Relaxed point defects in MgTi4Co5 (R-3m)

Each is one defect in a periodic cell, named by the atoms that it adds and removes. Nearby atoms may have rearranged, and its site needn't be the most stable one. Unless it was free, the lattice is the bulk crystal's, which may come from another functional.

One Mg vacancy (Co35Mg6Ti28, net moment 21.4 μB), relaxed in r2SCAN+rVV10:
69
Lattice="-2.1013 -6.0658 8.5918 -6.3038 -1.2132 -8.5918 4.2025 -4.8526 -8.5918" pbc="T T T"
Co -2.111 -6.074 -14.54
Ti -2.088 -6.061 -12.008
Co 0.014 -4.847 -11.251
Co -2.094 -8.499 -11.223
Co -4.196 -4.843 -11.237
Ti -4.191 -7.274 -10.237
Ti 0.017 -7.274 -10.238
Ti -2.094 -3.634 -10.238
Co -4.228 -9.739 -9.544
Co -2.091 -6.069 -9.538
Co 2.157 -6.032 -9.507
Co -4.242 -2.435 -9.546
Mg -2.083 -8.519 -8.576
Mg -4.194 -4.849 -8.578
Mg 0.005 -4.846 -8.586
Co -4.182 -7.302 -7.643
Co 0.01 -7.281 -7.637
Co -2.112 -3.61 -7.643
Ti -4.116 -9.823 -7.006
Ti 2.137 -6.045 -6.953
Ti -4.262 -2.295 -7.006
Ti -2.093 -6.065 -6.937
Co -4.204 -4.825 -5.951
Co -2.086 -8.47 -5.908
Co 0.012 -4.843 -5.942
Ti -2.077 -10.905 -5.196
Ti -4.191 -7.295 -5.179
Ti 0.019 -7.276 -5.168
Ti -6.285 -3.637 -5.165
Ti -2.12 -3.625 -5.179
Ti 2.116 -3.625 -5.167
Co -4.187 -9.71 -4.301
Co 0.012 -9.704 -4.288
Co -6.296 -6.063 -4.268
Co -2.093 -6.061 -4.294
Co 2.117 -6.058 -4.295
Co -4.198 -2.411 -4.3
Co 0.008 -2.42 -4.291
Ti -6.289 -8.481 -3.419
Ti -2.088 -8.489 -3.411
Ti 2.121 -8.49 -3.416
Ti -4.21 -4.86 -3.408
Ti 0.006 -4.841 -3.419
Ti -2.094 -1.209 -3.417
Co -4.205 -7.274 -2.632
Co 0.018 -7.275 -2.643
Co -2.092 -3.632 -2.648
Ti 0.031 -9.721 -1.636
Ti -2.091 -6.063 -1.646
Ti 0 -2.392 -1.637
Ti -6.345 -6.092 -1.523
Co -4.164 -4.83 -0.972
Co -2.094 -8.487 -0.941
Co 0.01 -4.845 -0.943
Mg -4.216 -7.252 0.015
Mg 0.012 -7.278 0.013
Co -8.334 -7.24 0.031
Mg -2.088 -3.634 0.009
Co 0.073 -9.733 0.926
Co 0.014 -2.352 0.927
Co -2.098 -6.061 0.959
Ti -4.232 -4.871 1.634
Ti -2.098 -8.488 1.656
Ti 0.015 -4.849 1.658
Co 0.032 -7.291 2.641
Co -2.097 -3.643 2.647
Co -4.172 -7.277 2.685
Ti -2.089 -6.06 3.43
Co -2.085 -6.058 6.011

One Ti vacancy (Co35Mg7Ti27, net moment 19.8 μB), relaxed in r2SCAN+rVV10:
69
Lattice="-2.1013 -6.0658 8.5918 -6.3038 -1.2132 -8.5918 4.2025 -4.8526 -8.5918" pbc="T T T"
Co -2.102 -6.066 -14.548
Co -2.102 -6.066 -11.955
Co -2.101 -8.55 -11.272
Co -4.253 -4.825 -11.272
Co 0.049 -4.823 -11.272
Ti -4.048 -7.189 -10.308
Ti -0.156 -7.191 -10.308
Ti -2.1 -3.819 -10.308
Co -4.185 -9.675 -9.558
Co 2.066 -6.065 -9.558
Co -4.186 -2.457 -9.558
Mg -2.1 -8.461 -8.596
Mg -4.176 -4.869 -8.596
Mg -0.028 -4.867 -8.596
Co -4.223 -7.291 -7.625
Co 0.02 -7.291 -7.625
Co -2.101 -3.616 -7.625
Ti -4.203 -9.708 -6.953
Ti -2.102 -6.066 -7.009
Ti 2.103 -6.065 -6.953
Ti -4.205 -2.425 -6.953
Co -2.102 -8.502 -5.951
Co -4.211 -4.848 -5.951
Co 0.008 -4.848 -5.951
Ti -4.197 -7.284 -5.183
Ti 0.001 -7.272 -5.183
Ti -2.109 -3.642 -5.183
Ti -2.151 -10.948 -5.14
Ti 2.151 -3.668 -5.14
Ti -6.304 -3.582 -5.14
Co -4.201 -9.707 -4.296
Co -0.004 -9.71 -4.31
Co -6.306 -6.061 -4.31
Co -2.102 -6.066 -4.318
Co 2.101 -6.063 -4.296
Co -4.205 -2.428 -4.296
Co 0.005 -2.427 -4.31
Ti -6.299 -8.491 -3.431
Ti -2.095 -8.491 -3.428
Ti 2.098 -8.488 -3.431
Ti -4.205 -4.859 -3.428
Ti -0.004 -4.848 -3.428
Ti -2.103 -1.218 -3.431
Co -4.197 -7.315 -2.655
Co 0.028 -7.256 -2.655
Co -2.135 -3.627 -2.655
Ti -0.004 -9.706 -1.656
Ti -6.302 -6.063 -1.656
Ti -2.102 -6.066 -1.66
Ti 0.002 -2.43 -1.656
Co -2.11 -8.514 -0.963
Co -4.218 -4.835 -0.963
Co 0.023 -4.849 -0.963
Mg -4.201 -7.301 -0.029
Mg 0.017 -7.267 -0.029
Mg -2.121 -3.63 -0.029
Co -2.102 -6.066 0.934
Co -0.003 -9.704 0.951
Co -6.302 -6.065 0.951
Co 0 -2.429 0.951
Ti -2.088 -8.497 1.648
Ti -4.214 -4.862 1.648
Ti -0.003 -4.839 1.648
Co -4.21 -7.274 2.643
Co -0.001 -7.288 2.643
Co -2.094 -3.636 2.643
Ti -2.102 -6.066 3.41
Co -2.102 -6.066 5.933
Mg -2.102 -6.066 8.578

One Co vacancy (Co34Mg7Ti28, net moment 18.4 μB), relaxed in r2SCAN+rVV10:
69
Lattice="-2.1013 -6.0658 8.5918 -6.3038 -1.2132 -8.5918 4.2025 -4.8526 -8.5918" pbc="T T T"
Co -2.101 -6.066 -14.518
Ti -2.101 -6.066 -11.958
Co -2.1 -8.514 -11.278
Co -4.222 -4.843 -11.278
Co 0.018 -4.84 -11.278
Ti -4.17 -7.26 -10.227
Ti -0.033 -7.26 -10.227
Ti -2.101 -3.677 -10.227
Co -4.197 -9.692 -9.546
Co 2.087 -6.067 -9.546
Co -4.194 -2.438 -9.546
Mg -2.102 -8.436 -8.613
Mg -4.153 -4.88 -8.613
Mg -0.048 -4.881 -8.613
Co -4.236 -7.3 -7.612
Co 0.034 -7.297 -7.612
Co -2.102 -3.6 -7.612
Ti -2.101 -6.066 -7.003
Ti -4.204 -9.706 -6.947
Ti 2.102 -6.067 -6.947
Ti -4.202 -2.425 -6.947
Co -2.102 -8.487 -5.955
Co -4.197 -4.855 -5.955
Co -0.004 -4.856 -5.955
Ti -2.106 -10.92 -5.176
Ti -4.199 -7.279 -5.176
Ti -0.002 -7.275 -5.176
Ti -6.303 -3.634 -5.176
Ti -2.103 -3.643 -5.176
Ti 2.105 -3.643 -5.176
Co -4.203 -9.711 -4.295
Co -0.001 -9.707 -4.299
Co -6.304 -6.064 -4.299
Co -2.101 -6.066 -4.316
Co 2.106 -6.063 -4.295
Co -4.207 -2.423 -4.295
Co 0.002 -2.427 -4.299
Ti -6.298 -8.49 -3.425
Ti -2.104 -8.492 -3.427
Ti 2.097 -8.488 -3.425
Ti -4.201 -4.851 -3.427
Ti 0.001 -4.855 -3.427
Ti -2.103 -1.219 -3.425
Co -4.2 -7.296 -2.644
Co 0.013 -7.268 -2.644
Co -2.117 -3.633 -2.644
Ti -0.008 -9.711 -1.653
Ti -6.305 -6.056 -1.653
Ti -2.101 -6.066 -1.654
Ti 0.009 -2.43 -1.653
Co -2.11 -8.505 -0.954
Co 0.016 -4.853 -0.954
Co -4.21 -4.839 -0.954
Mg -4.203 -7.273 -0.006
Mg -0.005 -7.283 -0.006
Mg -2.096 -3.642 -0.006
Co -0.011 -9.714 0.942
Co -6.306 -6.052 0.942
Co -2.101 -6.066 0.947
Co 0.013 -2.431 0.942
Ti -2.1 -8.496 1.646
Ti -4.207 -4.852 1.646
Ti 0.003 -4.849 1.646
Co -4.2 -7.275 2.65
Co -0.004 -7.279 2.65
Co -2.099 -3.643 2.65
Ti -2.101 -6.066 3.418
Co -2.101 -6.066 5.941
Mg -2.101 -6.066 8.589
